Relaxed structures from a DFT study of Y on Al's site in a stack of amorphous Al2O3 between TiN(001) electrodes with 5.2 more O per nm²

They can include metastable forms and reference structures, such as a clean host or a free molecule. Learned potentials proposed many of the starting structures, and made any amorphous part.

A periodic cell (Al68N65O114Ti65), relaxed in r2SCAN:
312
Lattice="10.79 0 0 0 10.79 0 0.1492 -0.0123 27.499" pbc="T T T"
N 0.947 0.572 0.143
N 9.282 2.204 0.143
N 6.771 3.852 0.147
Ti 8.796 4.182 0.067
N 0.142 4.64 0.131
Ti 2.283 5.067 0.085
N 4.284 5.531 0.065
N 8.459 6.385 0.122
Ti 10.596 6.879 0.102
Ti 8.047 8.517 0.077
N 7.591 10.49 0.142
N 5.122 1.343 0.159
N 2.645 3.005 0.16
N 1.821 7.193 0.231
N 5.903 7.981 0.185
N 10.097 8.874 0.184
N 3.465 9.628 0.204
N 8.847 4.269 2.146
N 9.681 0.135 2.206
Ti 0.961 0.567 2.246
N 3.046 0.948 2.221
Ti 5.115 1.371 2.221
N 7.186 1.781 2.199
Ti 9.274 2.166 2.227
N 0.561 2.609 2.197
Ti 2.66 3.009 2.236
N 4.7 3.44 2.223
Ti 6.741 3.833 2.219
Ti 0.154 4.643 2.21
N 2.222 5.096 2.201
N 6.356 5.937 2.163
Ti 8.423 6.367 2.204
N 10.522 6.772 2.197
Ti 5.888 8.012 2.22
N 8.014 8.439 2.182
N 1.389 9.272 2.234
Ti 3.462 9.661 2.239
N 5.526 10.084 2.217
Ti 7.596 10.518 2.238
Ti 4.299 5.518 2.254
Ti 1.845 7.2 2.27
N 3.874 7.592 2.261
Ti 10.11 8.9 2.268
Ti 9.679 0.134 4.341
N 0.967 0.543 4.345
N 5.121 1.373 4.344
Ti 7.19 1.789 4.338
N 9.267 2.202 4.331
N 2.634 3.03 4.347
N 6.774 3.863 4.326
Ti 8.854 4.283 4.296
N 0.14 4.695 4.329
Ti 2.218 5.105 4.328
Ti 6.363 5.936 4.327
N 8.437 6.357 4.323
Ti 10.511 6.771 4.311
N 5.946 8.015 4.344
Ti 8.02 8.432 4.302
N 7.608 10.509 4.345
Ti 3.05 0.952 4.374
Ti 0.556 2.619 4.368
Ti 4.708 3.442 4.354
N 4.29 5.521 4.359
N 1.8 7.185 4.362
Ti 3.87 7.604 4.399
N 10.097 8.851 4.357
Ti 1.383 9.261 4.355
N 3.456 9.674 4.356
Ti 5.533 10.093 4.365
Ti 9.264 2.193 6.442
Ti 6.785 3.869 6.435
Ti 0.13 4.713 6.435
Ti 8.459 6.385 6.427
N 9.682 0.134 6.475
Ti 0.956 0.524 6.453
N 3.044 0.958 6.52
Ti 5.129 1.379 6.454
N 7.199 1.788 6.47
N 0.555 2.624 6.502
Ti 2.644 3.032 6.463
N 4.707 3.45 6.499
N 8.86 4.288 6.452
N 2.211 5.111 6.504
Ti 4.285 5.513 6.48
N 6.371 5.951 6.475
N 10.502 6.778 6.465
Ti 1.758 7.196 6.469
N 3.88 7.605 6.52
Ti 5.983 8.041 6.451
N 8.024 8.439 6.47
Ti 10.073 8.857 6.475
N 1.377 9.263 6.493
Ti 3.463 9.684 6.457
N 5.537 10.098 6.514
Ti 7.622 10.497 6.456
N 0.979 0.549 8.531
N 5.11 1.386 8.529
N 9.285 2.207 8.493
N 2.631 3.023 8.521
N 6.79 3.876 8.458
N 0.146 4.721 8.53
N 8.416 6.386 8.508
N 1.769 7.173 8.494
N 5.976 8.057 8.531
N 10.06 8.868 8.522
N 7.614 10.491 8.537
Ti 0.567 2.61 8.633
N 4.304 5.524 8.554
Ti 3.896 7.668 8.636
N 3.474 9.678 8.56
Ti 3.045 0.937 8.716
Ti 2.144 5.131 8.75
Ti 6.456 5.95 8.667
Ti 7.206 1.801 8.756
Ti 4.708 3.404 8.817
Ti 8.85 4.273 8.754
Ti 1.361 9.251 8.832
Ti 5.55 10.113 8.791
Ti 9.707 0.139 8.9
Ti 10.452 6.807 8.874
Ti 7.968 8.511 8.94
O 7.137 1.833 10.473
O 8.828 4.229 10.521
O 6.25 5.842 10.49
O 3.875 7.368 10.525
O 9.817 0.117 10.616
O 0.587 2.69 10.592
O 4.657 3.709 10.603
O 2.489 5.197 10.571
O 10.249 6.945 10.601
O 1.434 9.026 10.55
O 3.076 0.964 10.672
Al 4.388 5.612 10.707
O 5.598 10.181 10.7
O 7.864 8.613 10.83
Al 10.064 3.511 11.489
Al 2.57 8.116 11.514
Al 1.874 1.924 11.596
Al 9.069 7.588 11.745
Al 4.334 0.146 11.756
Al 6.837 5.309 12.128
Al 6.742 9.67 12.092
Al 7.462 1.956 12.157
Al 1.824 5.031 12.259
O 3.463 9.379 12.32
Al 9.839 0.065 12.397
O 2.62 3.359 12.431
O 7.905 0.188 12.501
O 9.231 2.292 12.492
Al 4.676 3.456 12.541
O 0.117 4.623 12.502
O 4.914 5.39 12.508
O 8.177 6.337 12.519
O 1.973 6.822 12.545
O 0.934 0.774 12.562
O 6.667 3.534 12.597
O 4.724 1.699 12.663
O 9.805 8.932 12.778
O 6.22 8.239 13.193
O 5.42 10.432 13.254
Al 4.51 8.865 13.693
O 10.068 0.469 14.241
O 1.892 5.016 14.229
Al 9.505 2.37 14.283
O 3.924 7.206 14.338
Al 10.619 8.421 14.251
Al 4.464 0.795 14.402
Al 1.111 1.033 14.35
O 2.83 1.592 14.43
O 4.322 3.871 14.358
Al 10.803 4.724 14.354
O 10.539 6.646 14.442
Al 2.112 6.879 14.402
O 1.561 8.668 14.388
O 0.478 2.766 14.539
O 9.068 4.118 14.455
Al 4.8 5.601 14.487
Al 2.61 3.359 14.649
O 6.596 6.011 14.624
Al 6.873 7.828 14.765
O 8.166 1.555 15.145
O 3.929 9.915 15.059
O 7.491 9.492 15.326
Al 7.908 5.051 15.365
Al 8.884 10.612 15.441
Al 2.379 9.5 15.723
O 9.966 9.082 15.755
O 1.389 0.141 15.894
O 5.316 1.399 15.867
Al 6.841 2.2 16.015
O 1.572 6.816 16.14
O 6.985 3.9 16.29
O 10.746 4.771 16.297
Al 10.549 6.524 16.271
O 4.475 5.536 16.356
O 8.695 6.327 16.351
O 6.059 7.906 16.371
O 2.315 3.448 16.574
Al 6.984 9.326 17.073
Al 0.64 3.572 17.323
Al 5.436 6.594 17.333
O 2.745 8.738 17.297
O 8.788 10.777 17.286
O 10.732 1.933 17.365
Al 3.565 4.415 17.389
Al 1.378 0.779 17.575
Al 9.872 9.221 17.589
O 3.278 0.868 17.807
Al 5.108 1.356 17.793
O 6.971 1.842 17.771
Al 1.83 7.213 17.828
O 10.652 7.534 17.819
O 8.198 8.429 18.015
O 5.662 10.112 18.007
O 4.838 3.342 18.108
O 6.766 5.756 18.145
Al 8.277 6.666 18.053
Al 9.029 1.615 18.215
Al 6.859 3.781 18.169
O 0.494 10.138 18.209
O 2.599 5.595 18.332
Al 4.124 9.162 18.266
O 8.719 3.448 18.367
O 4.69 7.505 18.632
O 0.433 3.859 19.144
O 9.309 6.097 19.406
O 1.455 1.22 19.521
Al 3.26 1.042 19.614
Al 9.547 4.335 19.624
O 1.522 7.361 19.621
O 5.084 1.198 19.672
O 3.691 9.925 19.801
O 6.601 3.765 19.91
Al 10.564 7.415 19.914
Al 0.404 10.579 19.929
O 9.513 1.035 19.966
O 4.385 5.291 20.149
Al 2.758 6.101 20.141
O 9.936 9.169 20.089
Al 4.835 3.51 20.216
O 3.201 2.745 20.292
Al 5.192 6.905 20.327
Al 5.644 10.309 20.263
Al 1.522 3.235 20.463
O 6.196 8.519 20.486
O 1.776 4.951 21.11
O 3.654 7.5 21.142
O 7.133 0.165 21.195
O 8.944 3.759 21.214
Al 8.787 10.19 21.154
O 6.618 6.182 21.343
O 1.534 10.002 21.259
Al 6.978 4.332 21.541
Al 3.261 9.231 21.511
O 10.6 6.804 21.646
Al 9.693 2.078 21.703
O 0.597 2.63 21.856
Al 7.017 7.821 21.879
O 4.819 10.185 21.913
O 5.439 3.382 21.985
O 8.517 8.668 22.153
O 9.951 0.264 22.252
Al 0.909 5.656 22.433
Al 5.992 0.444 22.688
Al 0.758 10.381 22.834
Al 9.816 7.741 22.937
O 7.345 4.591 23.29
O 9.049 2.416 23.414
O 2.888 9.482 23.372
O 4.688 1.397 23.487
O 1.976 6.589 23.474
O 6.402 7.742 23.543
O 0.326 8.782 23.512
O 1.646 0.984 23.554
Al 1.259 2.775 23.641
Al 4.563 3.319 23.578
O 2.784 3.697 23.588
O 10.914 4.52 23.613
Al 9.025 4.281 23.744
O 4.748 5.263 23.796
O 8.997 6.432 23.768
O 7.297 10.653 23.804
Al 3.282 0.376 24.002
Al 6.332 5.937 23.957
Al 2.003 8.203 24.301
Al 3.146 5.579 24.395
Al 8.494 1.08 24.48
Al 6.932 9.063 24.649
O 3.527 7.301 25.345
O 4.864 3.324 25.44
O 9.691 0.255 25.474
O 0.686 2.888 25.465
Al 0.309 4.772 25.544
Al 8.733 6.497 25.55
O 7.417 1.85 25.619
O 9.197 4.52 25.564
O 6.9 6.022 25.624
O 8.214 8.317 25.627
O 5.62 9.704 25.607
O 3.247 0.742 25.688
O 2.094 5.097 25.731
O 1.588 9.128 25.728
O 10.616 6.569 25.768
Ti 4.868 3.392 27.149
Ti 3.901 7.549 27.105
Ti 9.832 0.133 27.235
Ti 0.731 2.535 27.297
Ti 3.218 0.937 27.393
Ti 7.302 1.744 27.351
Ti 1.531 9.294 27.438
Ti 5.616 10.006 27.352
Ti 6.441 5.95 27.471
